Relaxed structures: Pm-3m AuZn(111) on P63/mmc NiSb(10-10)

7 cells of AuZn(111) on 6 of NiSb(10-10), with [1-21] along [1-210]; the film is strained by +1.8% and −1.5% in the plane and +0.2% along its normal. The learned potential PET-MAD placed the film on the substrate, for up to three pairs of terminations. DFT then relaxed up to 6 Å on each side of the interface, with the rest of the substrate held and the rest of the film rigid, and the same atoms of each slab alone.

The interface (49 Au, 48 Ni, 48 Sb and 49 Zn atoms), relaxed in r2SCAN+rVV10:
194
Lattice="-7.8296 0 0 -3.9148 -15.3045 0 0 0 38.4" pbc="T T F"
Sb -7.829 -14.03 6.637
Sb -3.914 -14.03 6.637
Sb -7.829 -8.929 6.637
Sb -3.914 -8.929 6.637
Sb -7.829 -3.827 6.637
Sb -3.914 -3.827 6.637
Ni -9.788 -15.275 7.797
Ni -5.873 -15.275 7.797
Ni -9.787 -12.786 7.796
Ni -5.872 -12.786 7.796
Ni -9.788 -10.173 7.797
Ni -5.873 -10.173 7.797
Ni -9.787 -7.685 7.796
Ni -5.872 -7.685 7.796
Ni -5.873 -5.072 7.797
Ni -1.959 -5.072 7.797
Ni -5.872 -2.583 7.796
Ni -1.957 -2.583 7.796
Sb -7.83 -11.479 8.72
Sb -3.916 -11.479 8.72
Sb -7.83 -6.378 8.72
Sb -3.916 -6.378 8.72
Sb -7.83 -1.276 8.72
Sb -3.916 -1.276 8.72
Sb -9.787 -14.029 9.996
Sb -5.872 -14.029 9.996
Sb -9.787 -8.928 9.996
Sb -5.872 -8.928 9.996
Sb -5.872 -3.826 9.996
Sb -1.958 -3.826 9.996
Ni -7.829 -12.746 11.071
Ni -3.914 -12.746 11.071
Ni -7.83 -10.211 11.07
Ni -3.915 -10.211 11.07
Ni -7.829 -7.644 11.071
Ni -3.914 -7.644 11.071
Ni -7.83 -5.109 11.07
Ni -3.915 -5.109 11.07
Ni -7.829 -2.543 11.071
Ni -3.914 -2.543 11.071
Ni -7.83 -0.008 11.07
Ni -3.915 -0.008 11.07
Sb -9.787 -11.478 12.19
Sb -5.872 -11.478 12.19
Sb -5.872 -6.377 12.19
Sb -1.957 -6.377 12.19
Sb -5.872 -1.275 12.19
Sb -1.957 -1.275 12.19
Sb -7.83 -14.029 13.32
Sb -3.915 -14.029 13.32
Sb -7.83 -8.928 13.32
Sb -3.915 -8.928 13.32
Sb -7.83 -3.826 13.32
Sb -3.915 -3.826 13.32
Ni -5.868 -15.3 14.428
Ni -9.795 -12.741 14.44
Ni -1.948 -5.108 14.447
Ni -5.872 -2.534 14.42
Ni -1.954 -2.544 14.426
Ni -9.779 -15.288 14.451
Ni -5.858 -12.745 14.457
Ni -9.783 -10.193 14.46
Ni -5.865 -10.198 14.456
Ni -9.785 -7.655 14.477
Ni -5.878 -7.648 14.463
Ni -5.88 -5.101 14.456
Sb -7.83 -11.497 15.546
Sb -3.908 -1.265 15.541
Sb -7.824 -1.249 15.542
Sb -3.902 -11.451 15.597
Sb -7.83 -6.404 15.609
Sb -3.915 -6.374 15.567
Sb -9.764 -13.997 16.722
Sb -5.843 -14.049 16.713
Sb -1.933 -3.79 16.687
Sb -5.867 -3.746 16.689
Sb -9.763 -8.917 16.783
Sb -5.869 -8.905 16.764
Ni -7.799 -10.261 17.736
Ni -11.732 -15.285 17.792
Ni -7.813 -12.775 17.809
Ni -3.866 -12.743 17.829
Ni -3.928 -7.622 17.838
Ni -7.818 -5.038 17.764
Ni -3.92 -5.025 17.751
Ni -7.801 -2.484 17.771
Ni -3.904 -2.513 17.786
Ni -3.879 -0.015 17.767
Ni -3.913 -10.189 17.868
Ni -7.803 -7.617 17.977
Sb -5.846 -11.572 18.904
Sb -5.83 -6.225 18.902
Sb -2.021 -6.224 18.889
Sb -1.938 -1.308 18.949
Sb -5.849 -1.205 18.947
Sb -9.758 -11.465 19.071
Zn -7.631 -14.171 19.862
Zn -3.827 -14.034 19.925
Zn -7.425 -9.327 19.86
Zn -3.802 -3.798 19.904
Zn -7.618 -3.637 19.86
Zn -4.047 -8.86 19.999
Zn -8.125 -7.087 20.699
Au -9.56 -13.22 21.343
Au -9.651 -9.298 21.294
Au -1.67 -4.698 21.324
Au -5.526 -7 21.448
Au -5.635 -2.468 21.353
Au -1.733 -0.089 21.36
Au -5.732 -10.861 21.455
Zn -6.894 -0.198 22.037
Zn -2.929 -6.945 22.07
Zn -2.954 -2.385 22.051
Zn -6.951 -13.2 22.154
Zn -3.205 -11.231 22.204
Zn -6.883 -4.654 22.175
Zn -7.148 -8.91 22.41
Au -4.258 -4.655 22.721
Au -8.235 -2.352 22.873
Au -4.343 -0.244 22.887
Au -4.395 -13.39 22.981
Au -4.348 -8.971 23.141
Au -8.355 -11.202 23.158
Au -8.293 -6.621 23.265
Zn -9.652 -13.425 24.005
Zn -5.722 -11.201 24.049
Zn -9.604 -8.93 24.002
Zn -1.837 -4.429 24.006
Zn -5.679 -2.397 23.988
Zn -1.811 -0.26 24.014
Zn -5.666 -6.657 24.054
Au -7.083 -13.359 24.929
Au -3.131 -11.15 24.935
Au -3.126 -6.718 24.876
Au -7.076 -0.233 24.934
Au -7.054 -8.949 25.015
Au -7.066 -4.509 24.951
Au -3.183 -2.374 24.953
Zn -4.484 -13.324 25.814
Zn -8.399 -11.138 25.814
Zn -4.484 -8.951 25.814
Zn -8.399 -6.765 25.814
Zn -4.484 -4.579 25.814
Zn -8.399 -2.392 25.814
Zn -4.484 -0.206 25.814
Au -9.704 -13.324 26.722
Au -5.789 -11.138 26.722
Au -9.704 -8.951 26.722
Au -5.789 -6.765 26.722
Au -1.874 -4.579 26.722
Au -5.789 -2.392 26.722
Au -1.874 -0.206 26.722
Zn -7.156 -13.323 27.69
Zn -3.241 -11.137 27.69
Zn -7.156 -8.95 27.69
Zn -3.241 -6.764 27.69
Zn -7.156 -4.578 27.69
Zn -3.241 -2.391 27.69
Zn -7.156 -0.205 27.69
Au -4.601 -13.327 28.579
Au -8.516 -11.14 28.579
Au -4.601 -8.954 28.579
Au -8.516 -6.768 28.579
Au -4.601 -4.581 28.579
Au -0.686 -2.395 28.579
Au -4.601 -0.209 28.579
Zn -9.878 -13.328 29.314
Zn -5.963 -11.142 29.314
Zn -9.878 -8.956 29.314
Zn -5.963 -6.769 29.314
Zn -2.048 -4.583 29.314
Zn -5.963 -2.397 29.314
Zn -2.048 -0.21 29.314
Au -7.327 -13.335 30.491
Au -3.412 -11.149 30.491
Au -7.327 -8.962 30.491
Au -3.412 -6.776 30.491
Au -7.327 -4.59 30.491
Au -3.412 -2.403 30.491
Au -7.327 -0.217 30.491
Zn -4.7 -13.336 31.464
Zn -8.615 -11.15 31.464
Zn -4.7 -8.963 31.464
Zn -8.615 -6.777 31.464
Zn -4.7 -4.591 31.464
Zn -0.785 -2.404 31.464
Zn -4.7 -0.218 31.464
Au -9.94 -13.337 31.863
Au -6.025 -11.151 31.863
Au -9.94 -8.964 31.863
Au -6.025 -6.778 31.863
Au -2.11 -4.592 31.863
Au -6.025 -2.405 31.863
Au -2.11 -0.219 31.863

The strained slab of Pm-3m AuZn(111) alone (49 Au and 49 Zn atoms), relaxed in r2SCAN+rVV10:
98
Lattice="-7.8296 0 0 -3.9148 -15.3045 0 0 0 25.6" pbc="T T F"
Zn -11.21 -13.275 7.429
Zn -7.295 -11.089 7.429
Zn -3.381 -8.903 7.429
Zn -7.296 -6.716 7.429
Zn -3.381 -4.53 7.429
Zn -7.296 -2.343 7.429
Zn -3.381 -0.157 7.429
Zn -6.064 -13.276 7.54
Zn -9.979 -11.09 7.538
Zn -6.064 -8.904 7.538
Zn -2.149 -6.717 7.538
Zn -6.064 -4.531 7.537
Zn -2.149 -2.345 7.537
Zn -6.064 -0.158 7.54
Au -8.639 -13.275 7.802
Au -4.724 -11.089 7.802
Au -8.639 -8.903 7.802
Au -4.724 -6.716 7.802
Au -8.639 -4.53 7.802
Au -4.724 -2.344 7.803
Au -0.809 -0.158 7.803
Au -4.57 -13.276 9.834
Au -8.486 -11.089 9.833
Au -4.571 -8.903 9.833
Au -8.486 -6.717 9.834
Au -4.571 -4.531 9.833
Au -0.656 -2.345 9.833
Au -4.57 -0.158 9.834
Zn -9.781 -13.276 10.444
Zn -5.867 -11.09 10.444
Zn -9.782 -8.903 10.444
Zn -5.868 -6.717 10.444
Zn -1.953 -4.531 10.444
Zn -5.867 -2.344 10.444
Zn -1.952 -0.158 10.445
Au -7.145 -13.283 11.368
Au -3.23 -11.097 11.369
Au -7.145 -8.911 11.369
Au -3.231 -6.724 11.369
Au -7.145 -4.538 11.369
Au -3.23 -2.352 11.369
Au -7.145 -0.165 11.369
Zn -4.469 -13.287 12.371
Zn -8.384 -11.1 12.371
Zn -4.469 -8.914 12.371
Zn -8.384 -6.728 12.371
Zn -4.469 -4.541 12.371
Zn -8.384 -2.355 12.371
Zn -4.469 -0.168 12.371
Au -9.688 -13.287 13.28
Au -5.774 -11.1 13.28
Au -9.688 -8.914 13.28
Au -5.774 -6.728 13.28
Au -1.859 -4.541 13.28
Au -5.774 -2.355 13.28
Au -1.859 -0.168 13.28
Zn -7.14 -13.286 14.247
Zn -3.225 -11.099 14.247
Zn -7.14 -8.913 14.247
Zn -3.225 -6.727 14.247
Zn -7.14 -4.54 14.247
Zn -3.225 -2.354 14.247
Zn -7.14 -0.168 14.247
Au -4.586 -13.289 15.137
Au -8.501 -11.103 15.137
Au -4.586 -8.917 15.137
Au -8.501 -6.73 15.137
Au -4.586 -4.544 15.137
Au -0.671 -2.358 15.137
Au -4.586 -0.171 15.137
Zn -9.862 -13.291 15.871
Zn -5.948 -11.105 15.871
Zn -9.862 -8.918 15.871
Zn -5.948 -6.732 15.871
Zn -2.033 -4.546 15.871
Zn -5.948 -2.359 15.871
Zn -2.033 -0.173 15.871
Au -7.311 -13.298 17.048
Au -3.396 -11.111 17.048
Au -7.311 -8.925 17.048
Au -3.396 -6.739 17.048
Au -7.311 -4.552 17.048
Au -3.396 -2.366 17.048
Au -7.311 -0.18 17.048
Zn -4.684 -13.299 18.022
Zn -8.599 -11.112 18.022
Zn -4.685 -8.926 18.022
Zn -8.599 -6.74 18.022
Zn -4.684 -4.553 18.022
Zn -0.77 -2.367 18.022
Zn -4.684 -0.181 18.022
Au -9.925 -13.3 18.42
Au -6.01 -11.113 18.42
Au -9.925 -8.927 18.42
Au -6.01 -6.741 18.42
Au -2.095 -4.554 18.42
Au -6.01 -2.368 18.42
Au -2.095 -0.182 18.42

The interface (49 Au, 48 Ni, 48 Sb and 49 Zn atoms), relaxed in r2SCAN+rVV10:
194
Lattice="-7.8296 0 0 -3.9148 -15.3045 0 0 0 38.4" pbc="T T F"
Sb -7.829 -14.03 6.569
Sb -3.914 -14.03 6.569
Sb -7.829 -8.929 6.569
Sb -3.914 -8.929 6.569
Sb -7.829 -3.827 6.569
Sb -3.914 -3.827 6.569
Ni -9.788 -15.275 7.729
Ni -5.873 -15.275 7.729
Ni -9.787 -12.786 7.728
Ni -5.872 -12.786 7.728
Ni -9.788 -10.173 7.729
Ni -5.873 -10.173 7.729
Ni -9.787 -7.685 7.728
Ni -5.872 -7.685 7.728
Ni -5.873 -5.072 7.729
Ni -1.959 -5.072 7.729
Ni -5.872 -2.583 7.728
Ni -1.957 -2.583 7.728
Sb -7.83 -11.479 8.652
Sb -3.916 -11.479 8.652
Sb -7.83 -6.378 8.652
Sb -3.916 -6.378 8.652
Sb -7.83 -1.276 8.652
Sb -3.916 -1.276 8.652
Sb -9.787 -14.029 9.928
Sb -5.872 -14.029 9.928
Sb -9.787 -8.928 9.928
Sb -5.872 -8.928 9.928
Sb -5.872 -3.826 9.928
Sb -1.958 -3.826 9.928
Ni -7.829 -12.746 11.002
Ni -3.914 -12.746 11.002
Ni -7.83 -10.211 11.001
Ni -3.915 -10.211 11.001
Ni -7.829 -7.644 11.002
Ni -3.914 -7.644 11.002
Ni -7.83 -5.109 11.001
Ni -3.915 -5.109 11.001
Ni -7.829 -2.543 11.002
Ni -3.914 -2.543 11.002
Ni -7.83 -0.008 11.001
Ni -3.915 -0.008 11.001
Sb -9.787 -11.478 12.122
Sb -5.872 -11.478 12.122
Sb -5.872 -6.377 12.122
Sb -1.957 -6.377 12.122
Sb -5.872 -1.275 12.122
Sb -1.957 -1.275 12.122
Sb -7.83 -14.029 13.252
Sb -3.915 -14.029 13.252
Sb -7.83 -8.928 13.252
Sb -3.915 -8.928 13.252
Sb -7.83 -3.826 13.252
Sb -3.915 -3.826 13.252
Ni -9.789 -15.301 14.39
Ni -5.874 -15.302 14.391
Ni -9.787 -12.74 14.383
Ni -5.875 -12.747 14.384
Ni -9.778 -10.199 14.396
Ni -5.879 -10.206 14.379
Ni -5.867 -7.658 14.392
Ni -1.96 -7.651 14.377
Ni -5.871 -5.116 14.375
Ni -1.955 -5.109 14.377
Ni -5.877 -2.553 14.392
Ni -1.958 -2.55 14.385
Sb -7.826 -11.493 15.534
Sb -3.921 -11.436 15.497
Sb -7.832 -6.414 15.495
Sb -3.912 -6.365 15.513
Sb -7.834 -1.272 15.501
Sb -3.918 -1.275 15.501
Sb -9.784 -13.982 16.671
Sb -5.861 -13.999 16.681
Sb -9.775 -8.903 16.675
Sb -5.859 -8.948 16.674
Sb -5.872 -3.884 16.66
Sb -1.949 -3.856 16.662
Ni -7.847 -15.267 17.71
Ni -3.909 -12.673 17.671
Ni -7.813 -10.219 17.728
Ni -3.897 -7.623 17.704
Ni -7.829 -5.174 17.677
Ni -7.826 -2.562 17.701
Ni -3.923 -2.593 17.696
Ni -7.818 -0.006 17.716
Ni -7.826 -12.747 17.825
Ni -3.91 -10.169 17.762
Ni -7.818 -7.68 17.754
Ni -3.914 -5.113 17.785
Sb -2.045 -1.287 18.73
Sb -5.816 -1.303 18.765
Sb -9.787 -11.396 18.892
Sb -5.87 -6.443 18.896
Sb -1.951 -6.385 18.925
Sb -5.872 -11.456 18.958
Au -11.314 -13.837 19.871
Au -7.528 -4.009 19.899
Au -7.735 -9.048 20.033
Au -3.8 -8.747 20.017
Au -7.895 -14.154 20.139
Au -3.957 -3.712 20.093
Au -8.061 -1.207 20.732
Zn -5.556 -14.236 21.336
Zn -5.605 -10.017 21.345
Zn -9.528 -7.691 21.34
Zn -9.545 -12.287 21.375
Zn -5.647 -5.42 21.356
Zn -1.702 -3.391 21.383
Zn -5.454 -1.073 21.405
Au -6.946 -12.148 22.143
Au -2.973 -1.132 22.142
Au -3.034 -5.542 22.201
Au -2.982 -10.04 22.316
Au -6.919 -7.633 22.29
Au -10.873 -14.319 22.525
Au -6.912 -3.308 22.471
Zn -8.21 -9.9 22.7
Zn -4.317 -7.786 22.658
Zn -4.308 -3.323 22.862
Zn -8.251 -14.297 22.968
Zn -4.415 -12.099 23.033
Zn -8.302 -5.529 22.981
Zn -0.523 -1.187 23.279
Au -9.544 -12.015 24.035
Au -5.715 -9.873 24.03
Au -9.64 -7.756 24.019
Au -5.639 -5.634 24.021
Au -5.729 -14.25 24.07
Au -1.829 -3.417 24.079
Au -5.665 -1.199 24.083
Zn -3.08 -1.178 24.943
Zn -7.003 -12.071 24.956
Zn -3.104 -9.905 25.005
Zn -7.028 -7.736 24.994
Zn -3.105 -5.584 24.975
Zn -10.892 -14.266 25.092
Zn -6.987 -3.399 25.064
Au -8.322 -14.298 25.831
Au -4.407 -12.112 25.831
Au -8.322 -9.925 25.831
Au -4.407 -7.739 25.831
Au -8.322 -5.553 25.831
Au -4.407 -3.366 25.831
Au -0.492 -1.18 25.831
Zn -5.712 -14.298 26.739
Zn -9.627 -12.112 26.739
Zn -5.712 -9.925 26.739
Zn -9.627 -7.739 26.739
Zn -5.712 -5.553 26.739
Zn -1.797 -3.366 26.739
Zn -5.712 -1.18 26.739
Au -10.992 -14.31 27.73
Au -7.077 -12.123 27.73
Au -3.163 -9.937 27.73
Au -7.077 -7.751 27.73
Au -3.163 -5.564 27.73
Au -7.077 -3.378 27.73
Au -3.163 -1.191 27.73
Zn -8.417 -14.309 28.601
Zn -4.502 -12.123 28.601
Zn -8.417 -9.937 28.601
Zn -4.502 -7.75 28.601
Zn -8.417 -5.564 28.601
Zn -4.502 -3.378 28.601
Zn -0.587 -1.191 28.601
Au -5.84 -14.313 29.31
Au -9.755 -12.127 29.31
Au -5.84 -9.94 29.31
Au -9.755 -7.754 29.31
Au -5.84 -5.567 29.31
Au -1.925 -3.381 29.31
Au -5.84 -1.195 29.31
Zn -11.376 -14.292 30.704
Zn -7.461 -12.105 30.704
Zn -3.546 -9.919 30.704
Zn -7.461 -7.733 30.704
Zn -3.546 -5.546 30.704
Zn -7.461 -3.36 30.704
Zn -3.546 -1.174 30.704
Au -8.851 -14.292 31.388
Au -4.936 -12.105 31.388
Au -8.851 -9.919 31.388
Au -4.936 -7.733 31.388
Au -8.851 -5.546 31.388
Au -4.936 -3.36 31.388
Au -1.022 -1.174 31.388
Zn -6.303 -14.289 31.919
Zn -10.218 -12.103 31.919
Zn -6.303 -9.916 31.919
Zn -2.388 -7.73 31.919
Zn -6.303 -5.544 31.919
Zn -2.388 -3.357 31.919
Zn -6.303 -1.171 31.919

The strained slab of Pm-3m AuZn(111) alone (49 Au and 49 Zn atoms), relaxed in r2SCAN+rVV10:
98
Lattice="-7.8296 0 0 -3.9148 -15.3045 0 0 0 25.6" pbc="T T F"
Au -8.099 -14.288 7.21
Au -4.182 -12.099 7.212
Au -8.1 -9.912 7.21
Au -4.187 -7.727 7.211
Au -8.101 -5.542 7.21
Au -4.183 -3.355 7.21
Au -8.1 -1.168 7.21
Zn -5.518 -14.283 7.59
Zn -9.431 -12.098 7.59
Zn -5.519 -9.911 7.591
Zn -9.435 -7.725 7.585
Zn -5.519 -5.538 7.588
Zn -1.603 -3.352 7.59
Zn -5.518 -1.167 7.587
Au -10.734 -14.281 8.535
Au -6.82 -12.095 8.531
Au -2.905 -9.907 8.537
Au -6.821 -7.721 8.538
Au -2.906 -5.536 8.536
Au -6.82 -3.349 8.532
Au -2.906 -1.163 8.536
Zn -8.238 -14.286 9.738
Zn -4.327 -12.105 9.739
Zn -8.234 -9.921 9.738
Zn -4.319 -7.729 9.739
Zn -8.236 -5.541 9.738
Zn -4.324 -3.356 9.738
Zn -0.408 -1.173 9.738
Au -5.684 -14.292 10.479
Au -9.6 -12.103 10.478
Au -5.679 -9.915 10.479
Au -9.591 -7.732 10.472
Au -5.681 -5.543 10.477
Au -1.77 -3.359 10.479
Au -5.683 -1.169 10.475
Zn -10.921 -14.291 11.365
Zn -7.006 -12.104 11.363
Zn -3.089 -9.917 11.366
Zn -7.005 -7.732 11.366
Zn -3.09 -5.549 11.365
Zn -7.006 -3.359 11.364
Zn -3.093 -1.174 11.366
Au -8.34 -14.29 12.32
Au -4.425 -12.104 12.32
Au -8.34 -9.918 12.32
Au -4.425 -7.731 12.32
Au -8.34 -5.545 12.32
Au -4.425 -3.359 12.32
Au -0.51 -1.172 12.32
Zn -5.73 -14.29 13.229
Zn -9.645 -12.104 13.229
Zn -5.73 -9.918 13.229
Zn -9.645 -7.731 13.229
Zn -5.73 -5.545 13.229
Zn -1.815 -3.359 13.229
Zn -5.73 -1.172 13.229
Au -11.01 -14.302 14.22
Au -7.095 -12.116 14.22
Au -3.18 -9.929 14.22
Au -7.095 -7.743 14.22
Au -3.181 -5.557 14.22
Au -7.095 -3.37 14.22
Au -3.181 -1.184 14.22
Zn -8.435 -14.302 15.091
Zn -4.52 -12.115 15.091
Zn -8.435 -9.929 15.091
Zn -4.52 -7.743 15.091
Zn -8.435 -5.556 15.091
Zn -4.52 -3.37 15.091
Zn -0.605 -1.184 15.091
Au -5.858 -14.305 15.8
Au -9.773 -12.119 15.8
Au -5.858 -9.933 15.8
Au -9.773 -7.746 15.8
Au -5.858 -5.56 15.8
Au -1.943 -3.374 15.8
Au -5.858 -1.187 15.8
Zn -11.394 -14.284 17.194
Zn -7.479 -12.098 17.194
Zn -3.564 -9.911 17.194
Zn -7.479 -7.725 17.194
Zn -3.564 -5.539 17.194
Zn -7.479 -3.352 17.194
Zn -3.564 -1.166 17.194
Au -8.869 -14.284 17.878
Au -4.954 -12.098 17.878
Au -8.869 -9.912 17.878
Au -4.954 -7.725 17.878
Au -8.869 -5.539 17.878
Au -4.955 -3.352 17.878
Au -1.04 -1.166 17.878
Zn -6.321 -14.282 18.409
Zn -10.236 -12.095 18.409
Zn -6.321 -9.909 18.409
Zn -2.406 -7.723 18.409
Zn -6.321 -5.536 18.409
Zn -2.406 -3.35 18.409
Zn -6.321 -1.163 18.409
